Relaxed crystal structures

ScSi2O6 (I4/mcm), relaxed in r2SCAN:
{"group": "I4/mcm", "cell": {"a": 5.184, "c": 13.708}, "sites": [["Sc", "4a", 0, 0, 0.25], ["Si", "8g", 0, 0.5, 0.0997], ["O", "8h", 0.1401, 0.6401, 0], ["O", "16l", 0.1833, 0.6833, 0.3366]]}

ScSi2O6 (P3), relaxed in r2SCAN:
{"group": "P3", "cell": {"a": 5.147, "c": 21.658}, "sites": [["Sc", "1b", "1/3", "2/3", 0], ["Sc", "1c", "2/3", "1/3", 0], ["Sc", "1a", 0, 0, 0.5027], ["Sc", "1c", "2/3", "1/3", 0.5028], ["Si", "1a", 0, 0, 0.0774], ["Si", "1a", 0, 0, 0.9237], ["Si", "1a", 0, 0, 0.2263], ["Si", "1a", 0, 0, 0.7758], ["Si", "1b", "1/3", "2/3", 0.2784], ["Si", "1b", "1/3", "2/3", 0.4263], ["Si", "1b", "1/3", "2/3", 0.5792], ["Si", "1b", "1/3", "2/3", 0.7271], ["O", "3d", 0.3012, -0.0026, 0.0515], ["O", "3d", 0.6963, 1.001, 0.9484], ["O", "1a", 0, 0, 0.1518], ["O", "1a", 0, 0, 0.8498], ["O", "3d", 0.1671, 0.3328, 0.2527], ["O", "3d", 0.2304, 0.3333, 0.7514], ["O", "1b", "1/3", "2/3", 0.3524], ["O", "1b", "1/3", "2/3", 0.653], ["O", "3d", 0.0293, 0.6666, 0.4511], ["O", "3d", 0.6374, 0.6668, 0.5543], ["O", "1c", "2/3", "1/3", 0.148], ["O", "1c", "2/3", "1/3", 0.2037]]}

ScSi2O6 (P21/m), relaxed in r2SCAN:
{"group": "P2_1/m", "cell": {"a": 5.199, "b": 31.462, "c": 5.475, "beta": 103.12}, "sites": [["Sc", "4f", 0.3911, 0.0736, -0.2177], ["Sc", "4f", -0.233, 0.0721, 0.386], ["Si", "4f", 0.2361, 0.0126, 0.2365], ["Si", "4f", -0.0559, 0.1307, -0.0861], ["Si", "4f", 0.3765, 0.1559, 0.3703], ["Si", "4f", -0.1116, 0.1994, -0.4521], ["O", "2a", 0, 0, 0], ["O", "4f", 0.1185, 0.0405, 0.4353], ["O", "4f", 0.446, 0.0416, 0.1277], ["O", "4f", -0.361, 0.0326, -0.3525], ["O", "4f", 0.0212, 0.1012, -0.3025], ["O", "4f", -0.2573, 0.1053, 0.0473], ["O", "4f", 0.5016, 0.1146, 0.5314], ["O", "4f", 0.2339, 0.137, 0.0995], ["O", "4f", -0.1444, 0.1782, -0.1901], ["O", "4f", 0.1571, 0.1821, 0.4776], ["O", "4f", 0.6221, 0.1862, 0.3427], ["O", "2e", -0.0947, 0.25, -0.4289], ["O", "2e", 0.4758, 0.25, -0.0842], ["O", "2e", 0.3039, 0.25, 0.0311]]}

ScSi2O6 (P-1), relaxed in r2SCAN:
{"group": "P-1", "cell": {"a": 5.579, "b": 5.404, "c": 7.141, "alpha": 86.09, "beta": 98.89, "gamma": 104.93}, "sites": [["Sc", "2i", 0.6974, 0.309, 0.0088], ["Si", "2i", 0.2059, 0.1423, 0.2485], ["Si", "2i", 0.7633, 0.6786, 0.3615], ["O", "2i", 0.0824, 0.3482, 0.1155], ["O", "2i", 0.3919, 0.0339, 0.1396], ["O", "2i", 0.5701, 0.5544, 0.1811], ["O", "2i", 0.9651, 0.9092, 0.2792], ["O", "2i", 0.3403, 0.2346, 0.4614], ["O", "2i", 0.886, 0.4341, 0.438]]}

ScSi2O6 (C2/m), relaxed in r2SCAN:
{"group": "C2/m", "cell": {"a": 5.516, "b": 9.116, "c": 10.005, "beta": 95.24}, "sites": [["Sc", "4g", 0, 0.2978, 0], ["Si", "8j", 0.3335, 0.3256, 0.2998], ["O", "8j", 0.3063, 0.3001, 0.1376], ["O", "4i", 0.4193, 0, 0.0574], ["O", "4i", 0.3387, 0.5, 0.3349], ["O", "8j", 0.5938, 0.2511, 0.3567]]}

ScSi2O6 (P-1), relaxed in r2SCAN:
{"group": "P-1", "cell": {"a": 5.188, "b": 15.817, "c": 5.472, "alpha": 87.11, "beta": 103, "gamma": 94.46}, "sites": [["Sc", "2i", 0.4205, 0.1467, 0.767], ["Sc", "2i", 0.7972, 0.1445, 0.3704], ["Si", "2i", 0.2413, 0.025, 0.2345], ["Si", "2i", 0.9971, 0.2622, 0.8858], ["Si", "2i", 0.4452, 0.3109, 0.3395], ["Si", "2i", 0.9764, 0.3984, 0.5045], ["O", "1a", 0, 0, 0], ["O", "2i", 0.135, 0.0809, 0.4276], ["O", "2i", 0.4637, 0.083, 0.1195], ["O", "2i", 0.6532, 0.0651, 0.6405], ["O", "2i", 0.0641, 0.2036, 0.6754], ["O", "2i", 0.7839, 0.2107, 0.023], ["O", "2i", 0.549, 0.2279, 0.5081], ["O", "2i", 0.2876, 0.2741, 0.0739], ["O", "2i", 0.932, 0.3575, 0.7723], ["O", "2i", 0.2456, 0.3657, 0.4471], ["O", "2i", 0.7096, 0.3676, 0.3021], ["O", "1g", 0, 0.5, 0.5], ["O", "2i", 0.6015, 0.5073, 0.9644]]}

ScSi2O6 (P-1), relaxed in r2SCAN:
{"group": "P-1", "cell": {"a": 5.155, "b": 31.668, "c": 5.532, "alpha": 88.69, "beta": 103.38, "gamma": 85.81}, "sites": [["Sc", "2i", 0.3532, 0.0717, 0.7608], ["Sc", "2i", 0.7254, 0.0732, 0.3667], ["Sc", "2i", 0.435, 0.2176, 0.8956], ["Sc", "2i", 0.8062, 0.2178, 0.4979], ["Si", "2i", 0.2275, 0.0128, 0.2352], ["Si", "2i", 0.851, 0.1322, 0.8918], ["Si", "2i", 0.3064, 0.1577, 0.3618], ["Si", "2i", 0.9524, 0.2757, 1.013], ["Si", "2i", 0.377, 0.3004, 0.4689], ["Si", "2i", 0.8686, 0.344, 0.6332], ["Si", "2i", 0.7118, 0.5138, 0.2324], ["Si", "2i", 0.208, 0.5548, 0.3737], ["O", "1a", 0, 0, 0], ["O", "2i", 0.0954, 0.0416, 0.423], ["O", "2i", 0.4263, 0.0409, 0.1195], ["O", "2i", 0.6285, 0.0321, 0.6343], ["O", "2i", 0.9822, 0.1035, 0.7029], ["O", "2i", 0.6537, 0.104, 0.0086], ["O", "2i", 0.4506, 0.1128, 0.4928], ["O", "2i", 0.0833, 0.1449, 0.1231], ["O", "2i", 0.1713, 0.1857, 0.5489], ["O", "2i", 0.5062, 0.1864, 0.2496], ["O", "2i", 0.703, 0.1773, 0.7656], ["O", "2i", 0.051, 0.2463, 0.8086], ["O", "2i", 0.7596, 0.25, 0.1468], ["O", "2i", 0.5212, 0.2587, 0.636], ["O", "2i", 0.2335, 0.2823, 0.2064], ["O", "2i", 0.8406, 0.3231, 0.8967], ["O", "2i", 0.1545, 0.3276, 0.5787], ["O", "2i", 0.6152, 0.3289, 0.4294], ["O", "2i", 0.8493, 0.3947, 0.6315], ["O", "2i", 0.4253, 0.4017, 0.1117], ["O", "2i", 0.226, 0.3917, 0.1688], ["O", "2i", 0.1697, 0.531, 0.6229], ["O", "2i", 0.5205, 0.5445, 0.3647], ["O", "2i", 0.9621, 0.5369, 0.1674], ["O", "1e", 0.5, 0.5, 0]]}

ScSi2O6 (P-1), relaxed in r2SCAN:
{"group": "P-1", "cell": {"a": 5.193, "b": 31.562, "c": 5.469, "alpha": 92.62, "beta": 103.14, "gamma": 92.14}, "sites": [["Sc", "2i", 0.3104, 0.0016, 0.6993], ["Sc", "2i", 0.4226, 0.3539, 0.8137], ["Sc", "2i", 0.7982, 0.3548, 0.4177], ["Sc", "2i", 0.6887, 0.4997, 0.3041], ["Si", "2i", 0.8801, 0.0584, 0.8502], ["Si", "2i", 0.3251, 0.0831, 0.3153], ["Si", "2i", 0.8501, 0.1266, 0.5076], ["Si", "2i", 0.8813, 0.2278, 0.5389], ["Si", "2i", 0.3828, 0.2713, 0.376], ["Si", "2i", 0.9574, 0.2965, 0.9267], ["Si", "2i", 0.286, 0.4147, 0.2875], ["Si", "2i", 0.8226, 0.44, 0.8213], ["O", "2i", 0.9494, 0.0299, 0.6219], ["O", "2i", 0.672, 0.0322, 0.9744], ["O", "2i", 0.4384, 0.0414, 0.4592], ["O", "2i", 0.172, 0.0645, 0.0387], ["O", "2i", 0.8059, 0.106, 0.7634], ["O", "2i", 0.1165, 0.1094, 0.4356], ["O", "2i", 0.581, 0.1131, 0.2961], ["O", "2i", 0.8814, 0.1772, 0.5451], ["O", "2i", 0.451, 0.1775, 0.8931], ["O", "2i", 0.2789, 0.177, 0.0085], ["O", "2i", 0.6197, 0.2412, 0.3372], ["O", "2i", 0.1565, 0.2449, 0.4755], ["O", "2i", 0.8543, 0.249, 0.8077], ["O", "2i", 0.2446, 0.2903, 0.1118], ["O", "2i", 0.5205, 0.3127, 0.5505], ["O", "2i", 0.7628, 0.3219, 0.0674], ["O", "2i", 0.0449, 0.3259, 0.7204], ["O", "2i", 0.1577, 0.3866, 0.4751], ["O", "2i", 0.489, 0.3858, 0.1707], ["O", "2i", 0.6838, 0.3948, 0.6911], ["O", "2i", 0.0596, 0.4274, 0.0499], ["O", "2i", 0.9464, 0.4686, 0.6312], ["O", "2i", 0.6231, 0.4684, 0.9435], ["O", "2i", 0.4208, 0.4596, 0.423]]}

ScSi2O6 (C2/c), relaxed in r2SCAN:
{"group": "C2/c", "cell": {"a": 8.27, "b": 6.641, "c": 32.043, "beta": 100.98}, "sites": [["Sc", "8f", 0.7513, 0.0758, 0.0748], ["Sc", "8f", 0.3567, 0.0745, 0.0709], ["Si", "8f", 0.0068, 0.2373, 0.0121], ["Si", "8f", 0.0744, 0.9267, 0.1314], ["Si", "8f", 0.1007, 0.3663, 0.1558], ["Si", "8f", 0.9649, 0.7081, 0.1993], ["O", "4a", 0, 0, 0], ["O", "8f", 0.1886, 0.2839, 0.0398], ["O", "8f", 0.8699, 0.281, 0.0417], ["O", "8f", 0.0303, 0.643, 0.033], ["O", "8f", 0.9059, 0.8448, 0.1022], ["O", "8f", 0.2247, 0.9031, 0.1064], ["O", "8f", 0.0951, 0.5125, 0.115], ["O", "8f", 0.0134, 0.1598, 0.1357], ["O", "8f", 0.1007, 0.8347, 0.1793], ["O", "8f", 0.2821, 0.2995, 0.1814], ["O", "8f", 0.9909, 0.4744, 0.1865], ["O", "4e", 0, 0.7262, 0.25], ["O", "8f", 0.0742, 0.1644, 0.2529]]}

ScSi2O6 (P2/c), relaxed in r2SCAN:
{"group": "P2/c", "cell": {"a": 10.065, "b": 5.259, "c": 9.14, "beta": 100.47}, "sites": [["Sc", "2a", 0, 0, 0], ["Sc", "2e", 0, 0.4152, 0.25], ["Si", "4g", 0.2977, 0.2729, 0.1305], ["Si", "4g", 0.3, 0.2292, 0.4586], ["O", "4g", 0.0505, 0.2246, 0.7006], ["O", "4g", 0.1333, 0.2706, 0.1073], ["O", "4g", 0.1349, 0.2313, 0.4163], ["O", "4g", 0.3478, 0.0337, 0.0429], ["O", "4g", 0.3501, 0.467, 0.566], ["O", "4g", 0.3598, 0.2529, 0.3066]]}
